Relaxed structures: monolayer ZrNCl on Os(0001)

The learned potential PET-MAD placed the sheet on the contact. DFT then relaxed the sheet and the contact's outer planes.

The sheet on a slab of the contact (Cl8N8Os35Zr8), relaxed in r2SCAN+rVV10:
59
Lattice="7.2073 0 0 -3.6036 6.2417 0 0 0 32.0007" pbc="T T F"
Os 0 0 6.925
Os 2.574 0.892 6.925
Os 5.148 1.783 6.925
Os 0.515 2.675 6.925
Os 3.089 3.567 6.925
Os -1.544 4.458 6.925
Os 1.03 5.35 6.925
Os 4.118 0.594 8.996
Os -0.515 1.486 8.996
Os 2.059 2.378 8.996
Os 4.633 3.27 8.996
Os 0 4.161 8.996
Os 2.574 5.053 8.996
Os -2.059 5.944 8.996
Os 0 0 11.174
Os 2.574 0.892 11.174
Os 5.148 1.783 11.174
Os 0.515 2.675 11.174
Os 3.089 3.567 11.174
Os -1.544 4.458 11.174
Os 1.03 5.35 11.174
Os 4.118 0.594 13.352
Os -0.515 1.486 13.352
Os 2.059 2.378 13.352
Os 4.633 3.27 13.352
Os 0 4.161 13.352
Os 2.574 5.053 13.352
Os -2.059 5.944 13.352
Os 0.001 0.002 15.42
Os 2.571 0.892 15.427
Os 5.15 1.785 15.425
Os 0.514 2.675 15.42
Os 3.087 3.567 15.42
Os -1.544 4.456 15.421
Os 1.03 5.348 15.427
Cl 2.436 1.588 18.887
Cl 6.031 1.6 18.889
Cl 0.64 4.723 18.887
Cl 4.238 4.718 18.891
Zr 0.635 0.556 20.694
Zr 4.237 0.557 20.694
Zr -1.17 3.677 20.694
Zr 2.436 3.679 20.693
N 0.634 2.638 21.143
N 4.236 2.637 21.147
N -1.168 5.757 21.147
N 2.436 5.759 21.147
N 0.635 0.557 22.86
N 4.238 0.557 22.861
N -1.168 3.677 22.86
N 2.435 3.678 22.86
Zr 0.634 2.637 23.314
Zr 4.237 2.637 23.315
Zr -1.168 5.758 23.315
Zr 2.436 5.759 23.315
Cl 2.435 1.597 25.118
Cl 6.04 1.597 25.118
Cl 0.633 4.718 25.118
Cl 4.237 4.718 25.118

The sheet on a slab of the contact (Cl8N8Os42Zr8), relaxed in r2SCAN+rVV10:
66
Lattice="7.2073 0 0 -3.6036 6.2417 0 0 0 34.1731" pbc="T T F"
Os 4.118 0.594 6.937
Os -0.515 1.486 6.937
Os 2.059 2.378 6.937
Os 4.633 3.27 6.937
Os 0 4.161 6.937
Os 2.574 5.053 6.937
Os -2.059 5.944 6.937
Os 0 0 9.006
Os 2.574 0.892 9.006
Os 5.148 1.783 9.006
Os 0.515 2.675 9.006
Os 3.089 3.567 9.006
Os -1.544 4.458 9.006
Os 1.03 5.35 9.006
Os 4.118 0.594 11.157
Os -0.515 1.486 11.157
Os 2.059 2.378 11.157
Os 4.633 3.27 11.157
Os 0 4.161 11.157
Os 2.574 5.053 11.157
Os -2.059 5.944 11.157
Os 0 0 13.353
Os 2.574 0.892 13.353
Os 5.148 1.783 13.353
Os 0.515 2.675 13.353
Os 3.089 3.567 13.353
Os -1.544 4.458 13.353
Os 1.03 5.35 13.353
Os 4.118 0.594 15.503
Os -0.515 1.486 15.503
Os 2.059 2.378 15.503
Os 4.633 3.27 15.503
Os 0 4.161 15.503
Os 2.574 5.053 15.503
Os -2.059 5.944 15.503
Os 0.001 0.001 17.571
Os 2.572 0.892 17.576
Os 5.15 1.785 17.575
Os 0.514 2.675 17.57
Os 3.088 3.567 17.571
Os -1.544 4.457 17.572
Os 1.03 5.348 17.576
Cl 2.436 1.589 21.091
Cl 6.033 1.599 21.093
Cl 0.638 4.722 21.091
Cl 4.238 4.718 21.095
Zr 0.634 0.556 22.896
Zr 4.237 0.556 22.896
Zr -1.169 3.677 22.896
Zr 2.435 3.678 22.896
N 0.633 2.637 23.348
N 4.236 2.637 23.35
N -1.168 5.757 23.351
N 2.436 5.758 23.35
N 0.634 0.557 25.064
N 4.237 0.556 25.064
N -1.169 3.677 25.064
N 2.435 3.678 25.064
Zr 0.633 2.637 25.517
Zr 4.237 2.637 25.518
Zr -1.168 5.758 25.518
Zr 2.435 5.758 25.518
Cl 2.435 1.597 27.321
Cl 6.039 1.597 27.321
Cl 0.633 4.717 27.321
Cl 4.237 4.718 27.321
